Relaxed structures from a DFT study of an adlayer of Me-amd on Al-terminated RuAl(100)

They can include metastable forms and reference structures, such as a clean host or a free molecule. Learned potentials proposed many of the starting structures, and made any amorphous part.

A slab (Al72C20H45N10Ru54), relaxed in rev-vdW-DF2 with the first 72 atoms held:
201
Lattice="12.6974 0 0 0 12.6974 0 0 0 30" pbc="T T F"
Al 0 0 6
Al 4.233 0 6
Al 8.465 0 6
Al 2.116 2.116 6
Al 6.349 2.116 6
Al 10.581 2.116 6
Al 0 4.233 6
Al 4.233 4.233 6
Al 8.465 4.233 6
Al 2.116 6.349 6
Al 6.349 6.349 6
Al 10.581 6.349 6
Al 0 8.465 6
Al 4.233 8.465 6
Al 8.465 8.465 6
Al 2.116 10.581 6
Al 6.349 10.581 6
Al 10.581 10.581 6
Ru 2.116 0 7.496
Ru 6.349 0 7.496
Ru 10.581 0 7.496
Ru 0 2.116 7.496
Ru 4.233 2.116 7.496
Ru 8.465 2.116 7.496
Ru 2.116 4.233 7.496
Ru 6.349 4.233 7.496
Ru 10.581 4.233 7.496
Ru 0 6.349 7.496
Ru 4.233 6.349 7.496
Ru 8.465 6.349 7.496
Ru 2.116 8.465 7.496
Ru 6.349 8.465 7.496
Ru 10.581 8.465 7.496
Ru 0 10.581 7.496
Ru 4.233 10.581 7.496
Ru 8.465 10.581 7.496
Al 0 0 8.993
Al 4.233 0 8.993
Al 8.465 0 8.993
Al 2.116 2.116 8.993
Al 6.349 2.116 8.993
Al 10.581 2.116 8.993
Al 0 4.233 8.993
Al 4.233 4.233 8.993
Al 8.465 4.233 8.993
Al 2.116 6.349 8.993
Al 6.349 6.349 8.993
Al 10.581 6.349 8.993
Al 0 8.465 8.993
Al 4.233 8.465 8.993
Al 8.465 8.465 8.993
Al 2.116 10.581 8.993
Al 6.349 10.581 8.993
Al 10.581 10.581 8.993
Ru 2.116 0 10.489
Ru 6.349 0 10.489
Ru 10.581 0 10.489
Ru 0 2.116 10.489
Ru 4.233 2.116 10.489
Ru 8.465 2.116 10.489
Ru 2.116 4.233 10.489
Ru 6.349 4.233 10.489
Ru 10.581 4.233 10.489
Ru 0 6.349 10.489
Ru 4.233 6.349 10.489
Ru 8.465 6.349 10.489
Ru 2.116 8.465 10.489
Ru 6.349 8.465 10.489
Ru 10.581 8.465 10.489
Ru 0 10.581 10.489
Ru 4.233 10.581 10.489
Ru 8.465 10.581 10.489
Al 2.099 6.347 11.946
Al 4.233 8.468 11.93
Al 12.685 8.467 11.95
Al -0.001 -0.001 11.972
Al 4.227 0.026 11.99
Al 8.457 0.007 11.989
Al 2.114 2.106 11.968
Al 6.338 2.115 11.967
Al 10.584 2.112 11.971
Al -0.001 4.22 11.963
Al 4.246 4.212 11.975
Al 8.465 4.247 11.973
Al 6.356 6.334 11.957
Al 10.566 6.344 11.988
Al 8.48 8.476 11.958
Al 2.118 10.592 11.955
Al 6.372 10.588 11.956
Al 10.589 10.57 11.989
Ru 8.479 2.15 13.499
Ru 12.66 2.069 13.549
Ru 2.146 4.234 13.514
Ru 10.56 4.212 13.533
Ru 6.359 4.257 13.54
Ru 4.236 6.339 13.466
Ru 8.445 6.342 13.537
Ru 12.663 6.345 13.526
Ru 6.351 8.436 13.474
Ru 2.121 8.491 13.484
Ru 10.584 8.455 13.549
Ru 0.034 10.599 13.518
Ru 4.234 10.6 13.474
Ru 2.095 12.663 13.543
Ru 10.584 12.689 13.515
Ru 4.228 2.126 13.584
Ru 8.501 10.621 13.57
Ru 6.344 12.695 13.553
Al 2.087 2.094 14.729
Al 6.377 2.131 14.732
Al 0.005 4.209 14.716
Al 2.116 6.37 14.711
Al 0.007 8.489 14.718
Al 4.242 8.464 14.69
Al 8.459 8.468 14.719
Al 6.346 10.548 14.723
Al 8.495 0.073 14.929
Al 10.533 2.076 14.924
Al 4.273 4.286 14.938
Al 6.303 6.334 14.916
Al 10.525 6.3 14.946
Al 2.177 10.583 14.934
Al 10.645 10.611 14.925
Al 4.191 12.669 14.93
Al 8.482 4.276 14.95
Al 12.66 12.643 14.968
N 8.631 0.303 16.886
N 10.343 1.904 16.872
N 8.577 4.589 16.922
N 4.229 4.734 16.884
N 10.427 6.035 16.912
N 5.913 6.371 16.86
N 2.706 10.474 16.863
N 10.921 10.647 16.879
N 12.6 12.284 16.933
N 4.033 12.409 16.881
H 6.776 3.535 17.011
H 11.432 3.668 17.035
H 4.666 1.687 17.086
H 2.811 3.219 17.103
H 12.194 7.144 17.05
H 7.683 7.445 17.11
H 1.394 8.864 17.077
H 9.14 9.586 17.096
H 6.833 11.962 17.073
H 1.198 1.203 17.188
C 9.551 1.044 17.524
C 4.918 5.722 17.482
C 3.538 11.318 17.491
C 11.871 11.33 17.533
C 9.49 5.321 17.57
C 6.73 7.295 17.644
C 2.255 9.299 17.605
C 4.463 0.82 17.734
C 11.185 2.796 17.66
C 7.571 3.866 17.698
C 3.178 4.088 17.668
C 11.57 6.503 17.692
H 3.025 8.503 17.654
C 10.08 9.738 17.652
C 7.692 12.241 17.704
C 0.822 0.347 17.771
H 2.3 4.743 17.835
H 6.262 8.293 17.76
H 10.537 8.747 17.789
H 12.135 2.337 17.968
H 12.218 5.665 18.021
H 8.118 11.31 18.113
H 1.7 12.457 18.077
H 7.991 2.968 18.182
H 5.38 0.622 18.31
H 3.671 1.115 18.447
H 7.303 0.137 18.548
H 7.08 4.487 18.464
H 10.675 3.167 18.56
H 3.538 3.727 18.647
H 6.977 6.903 18.645
H 11.295 7.083 18.589
H 1.941 9.537 18.634
H 9.813 10.137 18.645
H 0.343 0.742 18.683
C 4.525 6.127 18.889
C 3.957 11.013 18.916
C 9.696 0.904 19.028
H 3.431 6.131 18.994
H 4.237 9.952 19.004
C 12.149 10.969 18.981
C 9.496 5.388 19.087
H 4.892 7.125 19.145
H 12.061 9.884 19.126
H 4.817 11.618 19.219
H 10.728 1.094 19.343
H 0.459 11.269 19.286
H 9.264 6.414 19.418
H 9.416 12.595 19.357
H 8.774 4.709 19.546
H 10.489 5.144 19.489
H 9.05 1.615 19.573
H 4.916 5.419 19.639
H 3.145 11.193 19.641
H 11.439 11.449 19.672

A slab (Al72C20H45N10Ru54), relaxed in rev-vdW-DF2 with the first 72 atoms held:
201
Lattice="12.6974 0 0 0 12.6974 0 0 0 30" pbc="T T F"
Al 0 0 6
Al 4.233 0 6
Al 8.465 0 6
Al 2.116 2.116 6
Al 6.349 2.116 6
Al 10.581 2.116 6
Al 0 4.233 6
Al 4.233 4.233 6
Al 8.465 4.233 6
Al 2.116 6.349 6
Al 6.349 6.349 6
Al 10.581 6.349 6
Al 0 8.465 6
Al 4.233 8.465 6
Al 8.465 8.465 6
Al 2.116 10.581 6
Al 6.349 10.581 6
Al 10.581 10.581 6
Ru 2.116 0 7.496
Ru 6.349 0 7.496
Ru 10.581 0 7.496
Ru 0 2.116 7.496
Ru 4.233 2.116 7.496
Ru 8.465 2.116 7.496
Ru 2.116 4.233 7.496
Ru 6.349 4.233 7.496
Ru 10.581 4.233 7.496
Ru 0 6.349 7.496
Ru 4.233 6.349 7.496
Ru 8.465 6.349 7.496
Ru 2.116 8.465 7.496
Ru 6.349 8.465 7.496
Ru 10.581 8.465 7.496
Ru 0 10.581 7.496
Ru 4.233 10.581 7.496
Ru 8.465 10.581 7.496
Al 0 0 8.993
Al 4.233 0 8.993
Al 8.465 0 8.993
Al 2.116 2.116 8.993
Al 6.349 2.116 8.993
Al 10.581 2.116 8.993
Al 0 4.233 8.993
Al 4.233 4.233 8.993
Al 8.465 4.233 8.993
Al 2.116 6.349 8.993
Al 6.349 6.349 8.993
Al 10.581 6.349 8.993
Al 0 8.465 8.993
Al 4.233 8.465 8.993
Al 8.465 8.465 8.993
Al 2.116 10.581 8.993
Al 6.349 10.581 8.993
Al 10.581 10.581 8.993
Ru 2.116 0 10.489
Ru 6.349 0 10.489
Ru 10.581 0 10.489
Ru 0 2.116 10.489
Ru 4.233 2.116 10.489
Ru 8.465 2.116 10.489
Ru 2.116 4.233 10.489
Ru 6.349 4.233 10.489
Ru 10.581 4.233 10.489
Ru 0 6.349 10.489
Ru 4.233 6.349 10.489
Ru 8.465 6.349 10.489
Ru 2.116 8.465 10.489
Ru 6.349 8.465 10.489
Ru 10.581 8.465 10.489
Ru 0 10.581 10.489
Ru 4.233 10.581 10.489
Ru 8.465 10.581 10.489
Al 4.245 0.004 11.945
Al 10.566 6.345 11.947
Al 12.686 0.011 11.975
Al 2.116 2.126 11.97
Al 6.349 2.135 11.983
Al 10.582 2.112 11.963
Al 4.234 4.239 11.964
Al 8.463 4.214 11.983
Al 12.695 4.221 11.971
Al 2.131 6.337 11.974
Al 6.336 6.366 11.99
Al 8.455 8.444 11.97
Al 4.235 8.451 11.953
Al 12.695 8.48 11.95
Al 2.118 10.57 11.951
Al 6.359 10.598 11.966
Al 10.578 10.593 11.952
Al 8.48 12.681 11.988
Ru 2.112 0.015 13.48
Ru 6.378 0.027 13.529
Ru 0.022 2.122 13.54
Ru 4.235 2.117 13.519
Ru 8.449 2.083 13.536
Ru 2.099 4.223 13.536
Ru 10.567 4.235 13.52
Ru 6.369 4.269 13.534
Ru 0.005 6.342 13.467
Ru 8.437 6.315 13.541
Ru 2.109 8.433 13.531
Ru 6.369 8.499 13.524
Ru 10.544 8.463 13.494
Ru 8.443 10.546 13.523
Ru 0.008 10.611 13.528
Ru 4.269 10.58 13.49
Ru 4.22 6.35 13.564
Ru 10.596 12.696 13.56
Al 10.585 2.126 14.724
Al 4.236 4.221 14.73
Al 10.586 6.35 14.716
Al 4.252 8.473 14.726
Al 12.665 8.461 14.719
Al 2.149 10.585 14.715
Al 10.563 10.574 14.718
Al 4.234 12.694 14.705
Al 0.063 0.045 14.949
Al 2.109 2.098 14.925
Al 6.364 2.166 14.918
Al 0.005 4.262 14.891
Al 2.054 6.295 14.943
Al 6.359 6.419 14.948
Al 8.432 8.409 14.936
Al 6.381 10.638 14.934
Al 8.457 12.63 14.943
Al 8.441 4.173 14.954
N 0.032 4.547 16.839
N 0.547 0.012 16.897
N 1.985 1.871 16.885
N 6.513 2.348 16.879
N 8.244 3.936 16.923
N 1.585 6.301 16.892
N 6.447 6.757 16.913
N 8.32 8.168 16.899
N 6.476 10.911 16.893
N 8.383 12.278 16.906
H 10.098 0.767 17.039
H 4.71 1.311 17.017
H 4.609 5.775 17.018
H 9.944 9.474 17.032
H 4.516 10.207 16.982
H 2.693 3.828 17.066
H 9.499 5.595 17.144
H 3.017 7.805 17.117
H 11.979 11.057 17.075
H 10.976 3.423 17.174
H 12.485 2.541 17.389
C 1.405 0.837 17.518
C 7.404 3.091 17.548
C 0.638 5.552 17.486
C 5.592 1.518 17.644
C 12.001 3.512 17.567
C 7.382 7.469 17.56
C 7.461 11.546 17.55
C 9.428 0.209 17.711
C 2.529 2.952 17.712
C 5.412 6.092 17.702
C 2.156 7.4 17.67
C 9.384 8.785 17.683
C 5.361 10.373 17.669
C 0.058 11.565 17.664
C 8.989 4.854 17.78
H 1.45 8.243 17.808
H 6.03 0.547 17.912
H 0.848 10.812 17.854
H 10.117 8.039 18.055
H 5.589 9.403 18.146
H 3.487 2.705 18.189
H 5.785 5.185 18.212
H 10.056 12.169 18.242
H 9.755 4.357 18.395
H 5.006 11.073 18.448
H 9.027 0.916 18.457
H 1.825 3.256 18.505
H 8.325 5.394 18.465
H 4.951 6.754 18.454
H 9.017 9.364 18.543
H 5.238 2.007 18.564
H 12.317 11.858 18.634
H 11.951 3.67 18.654
H 2.514 7.077 18.663
C 0.222 5.906 18.9
C 1.733 0.586 18.975
H 0.173 6.998 19.012
C 7.468 2.989 19.063
H 11.931 5.505 19.144
C 7.404 7.493 19.081
C 7.529 11.458 19.065
H 1.962 12.22 19.134
H 2.597 1.172 19.303
H 7.159 2 19.413
H 8.484 3.174 19.431
H 8.566 11.357 19.408
H 6.809 3.73 19.548
H 6.802 6.693 19.52
H 8.429 7.391 19.46
H 7.017 8.449 19.466
H 6.955 10.611 19.453
H 7.129 12.37 19.54
H 0.882 0.834 19.632
H 0.94 5.536 19.652

A slab (Al72C24H54N12Ru54), relaxed in rev-vdW-DF2 with the first 72 atoms held:
216
Lattice="12.6974 0 0 0 12.6974 0 0 0 30" pbc="T T F"
Al 0 0 6
Al 4.233 0 6
Al 8.465 0 6
Al 2.116 2.116 6
Al 6.349 2.116 6
Al 10.581 2.116 6
Al 0 4.233 6
Al 4.233 4.233 6
Al 8.465 4.233 6
Al 2.116 6.349 6
Al 6.349 6.349 6
Al 10.581 6.349 6
Al 0 8.465 6
Al 4.233 8.465 6
Al 8.465 8.465 6
Al 2.116 10.581 6
Al 6.349 10.581 6
Al 10.581 10.581 6
Ru 2.116 0 7.496
Ru 6.349 0 7.496
Ru 10.581 0 7.496
Ru 0 2.116 7.496
Ru 4.233 2.116 7.496
Ru 8.465 2.116 7.496
Ru 2.116 4.233 7.496
Ru 6.349 4.233 7.496
Ru 10.581 4.233 7.496
Ru 0 6.349 7.496
Ru 4.233 6.349 7.496
Ru 8.465 6.349 7.496
Ru 2.116 8.465 7.496
Ru 6.349 8.465 7.496
Ru 10.581 8.465 7.496
Ru 0 10.581 7.496
Ru 4.233 10.581 7.496
Ru 8.465 10.581 7.496
Al 0 0 8.993
Al 4.233 0 8.993
Al 8.465 0 8.993
Al 2.116 2.116 8.993
Al 6.349 2.116 8.993
Al 10.581 2.116 8.993
Al 0 4.233 8.993
Al 4.233 4.233 8.993
Al 8.465 4.233 8.993
Al 2.116 6.349 8.993
Al 6.349 6.349 8.993
Al 10.581 6.349 8.993
Al 0 8.465 8.993
Al 4.233 8.465 8.993
Al 8.465 8.465 8.993
Al 2.116 10.581 8.993
Al 6.349 10.581 8.993
Al 10.581 10.581 8.993
Ru 2.116 0 10.489
Ru 6.349 0 10.489
Ru 10.581 0 10.489
Ru 0 2.116 10.489
Ru 4.233 2.116 10.489
Ru 8.465 2.116 10.489
Ru 2.116 4.233 10.489
Ru 6.349 4.233 10.489
Ru 10.581 4.233 10.489
Ru 0 6.349 10.489
Ru 4.233 6.349 10.489
Ru 8.465 6.349 10.489
Ru 2.116 8.465 10.489
Ru 6.349 8.465 10.489
Ru 10.581 8.465 10.489
Ru 0 10.581 10.489
Ru 4.233 10.581 10.489
Ru 8.465 10.581 10.489
Al 0.009 0.003 11.948
Al 6.358 6.352 11.947
Al 4.234 0.005 11.962
Al 2.14 2.117 11.981
Al 6.354 2.1 11.977
Al 10.601 2.116 11.97
Al 4.209 4.224 11.974
Al 8.454 4.247 11.973
Al 12.685 4.237 11.982
Al 2.106 6.341 11.95
Al 10.583 6.353 11.96
Al 0.004 8.45 11.977
Al 4.252 8.466 11.969
Al 8.488 8.466 11.981
Al 2.104 10.597 11.974
Al 6.335 10.587 11.982
Al 10.557 10.573 11.975
Al 8.455 12.689 11.951
Ru 2.118 0.017 13.542
Ru 0.047 2.137 13.52
Ru 4.261 2.143 13.536
Ru 8.479 2.133 13.493
Ru 2.081 4.209 13.548
Ru 6.328 4.215 13.499
Ru 10.555 4.215 13.514
Ru 4.233 6.337 13.483
Ru 12.695 6.332 13.547
Ru 8.467 6.365 13.538
Ru 2.129 8.482 13.493
Ru 6.393 8.486 13.52
Ru 10.608 8.492 13.535
Ru 4.204 10.564 13.515
Ru 8.428 10.558 13.55
Ru 12.674 10.565 13.5
Ru 6.346 12.681 13.549
Ru 10.582 12.684 13.485
Al 4.231 0.001 14.72
Al 8.47 0.004 14.701
Al 12.69 0.002 14.703
Al 10.58 6.349 14.718
Al 2.122 6.353 14.699
Al 6.342 6.35 14.698
Al 10.616 2.107 14.843
Al 4.265 8.454 14.844
Al 6.401 2.147 14.914
Al 4.21 4.241 14.917
Al 8.415 4.21 14.901
Al 0.05 8.493 14.911
Al 2.063 10.558 14.904
Al 10.554 10.586 14.922
Al 2.201 2.164 14.978
Al 12.608 4.172 14.974
Al 8.544 8.508 14.974
Al 6.255 10.519 14.975
N 10.746 2.104 16.787
N 4.387 8.451 16.788
H 9.862 0.216 16.911
N 6.639 2.324 16.873
N 12.302 3.838 16.947
N 8.215 4.056 16.87
N 4.074 4.168 16.893
H 3.492 6.567 16.909
N 0.28 8.667 16.87
N 5.939 10.189 16.947
N 1.851 10.402 16.873
N 10.409 10.499 16.9
H 5.45 0.622 17.027
N 2.473 2.448 16.957
H 5.49 5.705 17.015
H 9.349 5.795 16.977
H 11.818 6.944 17.014
N 8.803 8.782 16.953
H 11.868 11.995 17.037
H 3.002 12.129 16.982
H 1.099 0.891 17.186
H 8.769 1.546 17.228
H 0.962 5.396 17.229
H 7.433 7.22 17.172
H 2.409 7.902 17.239
H 7.295 11.749 17.229
C 9.792 1.196 17.403
C 3.431 7.546 17.405
C 11.5 2.921 17.523
C 7.458 3.168 17.527
C 5.137 9.273 17.525
C 1.09 9.514 17.527
C 3.271 3.335 17.574
C 9.045 4.97 17.639
C 9.598 9.668 17.575
C 2.674 11.316 17.648
C 5.868 1.398 17.685
C 4.997 4.977 17.679
C 12.208 7.733 17.675
C 11.331 11.296 17.7
C 1.666 1.594 17.817
C 0.369 4.696 17.838
C 7.988 7.929 17.806
C 6.702 11.049 17.838
H 9.965 4.506 18.018
H 5.787 4.373 18.132
H 3.58 10.848 18.055
H 5.021 1.88 18.195
H 11.341 8.202 18.164
H 12.085 10.678 18.192
H 6.48 0.895 18.447
H 0.942 2.159 18.415
H 7.254 8.494 18.39
H 2.283 1.006 18.512
H 9.937 1.045 18.481
H 1.07 4.139 18.473
H 12.417 5.288 18.502
H 8.504 5.418 18.484
H 4.511 5.541 18.487
H 0.118 7.246 18.451
H 8.597 7.347 18.512
H 3.582 7.388 18.481
H 7.403 10.493 18.474
H 6.051 11.641 18.501
H 2.119 11.78 18.474
H 10.838 11.89 18.481
C 11.432 2.784 19.042
C 7.542 3.049 19.043
C 5.068 9.137 19.043
C 1.168 9.402 19.044
C 3.291 3.446 19.094
C 9.61 9.774 19.096
H 11.697 1.759 19.345
H 8.048 2.11 19.318
H 5.335 8.114 19.348
H 1.742 8.504 19.325
H 10.414 2.972 19.412
H 2.985 4.458 19.404
H 4.049 9.323 19.413
H 9.34 10.796 19.405
H 6.547 3.01 19.507
H 4.307 3.302 19.49
H 8.095 3.87 19.504
H 0.175 9.289 19.499
H 10.616 9.59 19.5
H 1.653 10.263 19.509
H 2.635 2.729 19.593
H 12.103 3.47 19.564
H 8.923 9.082 19.587
H 5.737 9.825 19.565

A slab (Al72C24H54N12Ru54), relaxed in rev-vdW-DF2 with the first 72 atoms held:
216
Lattice="12.6974 0 0 0 12.6974 0 0 0 30" pbc="T T F"
Al 0 0 6
Al 4.233 0 6
Al 8.465 0 6
Al 2.116 2.116 6
Al 6.349 2.116 6
Al 10.581 2.116 6
Al 0 4.233 6
Al 4.233 4.233 6
Al 8.465 4.233 6
Al 2.116 6.349 6
Al 6.349 6.349 6
Al 10.581 6.349 6
Al 0 8.465 6
Al 4.233 8.465 6
Al 8.465 8.465 6
Al 2.116 10.581 6
Al 6.349 10.581 6
Al 10.581 10.581 6
Ru 2.116 0 7.496
Ru 6.349 0 7.496
Ru 10.581 0 7.496
Ru 0 2.116 7.496
Ru 4.233 2.116 7.496
Ru 8.465 2.116 7.496
Ru 2.116 4.233 7.496
Ru 6.349 4.233 7.496
Ru 10.581 4.233 7.496
Ru 0 6.349 7.496
Ru 4.233 6.349 7.496
Ru 8.465 6.349 7.496
Ru 2.116 8.465 7.496
Ru 6.349 8.465 7.496
Ru 10.581 8.465 7.496
Ru 0 10.581 7.496
Ru 4.233 10.581 7.496
Ru 8.465 10.581 7.496
Al 0 0 8.993
Al 4.233 0 8.993
Al 8.465 0 8.993
Al 2.116 2.116 8.993
Al 6.349 2.116 8.993
Al 10.581 2.116 8.993
Al 0 4.233 8.993
Al 4.233 4.233 8.993
Al 8.465 4.233 8.993
Al 2.116 6.349 8.993
Al 6.349 6.349 8.993
Al 10.581 6.349 8.993
Al 0 8.465 8.993
Al 4.233 8.465 8.993
Al 8.465 8.465 8.993
Al 2.116 10.581 8.993
Al 6.349 10.581 8.993
Al 10.581 10.581 8.993
Ru 2.116 0 10.489
Ru 6.349 0 10.489
Ru 10.581 0 10.489
Ru 0 2.116 10.489
Ru 4.233 2.116 10.489
Ru 8.465 2.116 10.489
Ru 2.116 4.233 10.489
Ru 6.349 4.233 10.489
Ru 10.581 4.233 10.489
Ru 0 6.349 10.489
Ru 4.233 6.349 10.489
Ru 8.465 6.349 10.489
Ru 2.116 8.465 10.489
Ru 6.349 8.465 10.489
Ru 10.581 8.465 10.489
Ru 0 10.581 10.489
Ru 4.233 10.581 10.489
Ru 8.465 10.581 10.489
Al 4.233 0 11.947
Al 10.581 6.349 11.945
Al 12.685 0.009 11.983
Al 2.126 2.099 11.972
Al 6.358 2.141 11.978
Al 10.574 2.108 11.959
Al 4.241 4.238 11.955
Al 8.46 4.205 11.979
Al 12.69 4.247 11.969
Al 2.127 6.343 11.978
Al 6.338 6.354 11.978
Al 0.005 8.492 11.979
Al 4.224 8.46 11.955
Al 8.473 8.45 11.969
Al 2.107 10.556 11.978
Al 6.339 10.598 11.972
Al 10.588 10.59 11.959
Al 8.477 12.689 11.983
Ru 6.364 0.037 13.509
Ru 0.02 2.138 13.505
Ru 4.258 2.115 13.509
Ru 2.101 4.214 13.496
Ru 10.568 4.232 13.508
Ru 6.378 4.261 13.547
Ru 4.233 6.349 13.546
Ru 8.45 6.313 13.503
Ru 0.016 6.384 13.503
Ru 2.087 8.436 13.547
Ru 6.364 8.483 13.497
Ru 10.595 8.466 13.508
Ru 4.207 10.582 13.51
Ru 8.446 10.559 13.505
Ru 2.101 12.66 13.509
Ru 10.581 0 13.562
Ru 8.441 2.081 13.552
Ru 0.025 10.616 13.552
Al 4.233 0 14.708
Al 10.586 2.123 14.715
Al 4.231 4.229 14.705
Al 10.581 6.349 14.7
Al 4.234 8.468 14.705
Al 10.577 10.574 14.715
Al 0.06 0.081 14.95
Al 2.126 2.079 14.857
Al 0.007 4.279 14.864
Al 2.068 6.279 14.932
Al 6.397 6.418 14.933
Al 8.458 8.418 14.864
Al 6.34 10.618 14.857
Al 8.406 12.616 14.949
Al 6.374 2.173 14.967
Al 8.456 4.184 14.951
Al 0.009 8.513 14.951
Al 2.091 10.524 14.967
N 2.102 1.928 16.812
N 0.075 4.452 16.822
N 8.392 8.246 16.821
N 6.365 10.769 16.812
N 0.361 0.374 16.91
H 3.95 2.884 16.943
N 8.305 3.981 16.932
N 1.805 6.02 16.893
N 6.663 6.677 16.893
N 0.161 8.715 16.932
H 4.518 9.812 16.944
N 8.107 12.323 16.909
N 6.59 2.369 16.956
H 10.92 3.511 16.977
H 10.245 9.185 16.976
N 1.875 10.327 16.957
H 9.737 0.902 17.129
H 4.999 5.44 17.07
H 9.626 5.594 17.119
H 11.536 7.102 17.118
H 3.471 7.253 17.067
H 11.433 11.788 17.133
H 5.061 0.953 17.154
H 3.403 11.744 17.155
H 12.278 2.484 17.403
H 2.59 3.894 17.411
H 5.878 8.804 17.414
H 8.888 10.214 17.4
C 1.253 1.179 17.519
C 2.987 2.874 17.475
C 11.892 3.506 17.491
C 0.921 5.216 17.517
C 7.546 7.481 17.517
C 9.273 9.191 17.49
C 5.481 9.824 17.476
C 7.215 11.518 17.519
C 7.479 3.149 17.59
C 0.986 9.545 17.591
C 5.754 5.904 17.723
C 2.716 6.792 17.722
C 9.036 0.342 17.766
C 5.763 1.509 17.796
C 9.071 4.898 17.767
C 12.092 7.797 17.767
C 2.702 11.187 17.796
C 12.133 12.352 17.769
H 6.356 0.771 18.343
H 6.252 5.087 18.263
H 2.22 7.611 18.26
H 2.109 11.922 18.346
H 11.541 0.337 18.401
H 8.542 1.067 18.427
H 9.794 4.394 18.422
H 8.42 5.489 18.418
H 0.045 7.204 18.416
H 11.369 8.301 18.423
H 12.629 11.631 18.43
H 9.625 12.356 18.399
H 5.175 2.075 18.533
H 3.19 2.641 18.529
H 3.247 6.169 18.457
H 5.221 6.527 18.458
H 5.277 10.058 18.53
H 3.292 10.62 18.532
H 11.717 3.723 18.555
H 9.447 8.976 18.553
C 1.287 1.272 19.039
C 0.9 5.15 19.038
C 7.569 7.547 19.037
C 7.183 11.426 19.039
C 7.589 3.114 19.112
C 0.877 9.578 19.112
H 2.312 1.168 19.419
H 0.913 2.251 19.374
H 8.641 3.025 19.418
H 1.348 4.21 19.393
H 12.571 5.191 19.424
H 8.597 7.502 19.423
H 7.125 8.489 19.393
H 12.523 9.672 19.418
H 7.562 10.449 19.375
H 6.158 11.526 19.42
H 0.675 0.508 19.525
H 1.457 5.968 19.501
H 7.009 6.732 19.502
H 7.791 12.193 19.523
H 7.034 2.289 19.563
H 7.217 4.046 19.568
H 1.244 8.644 19.566
H 1.436 10.4 19.565
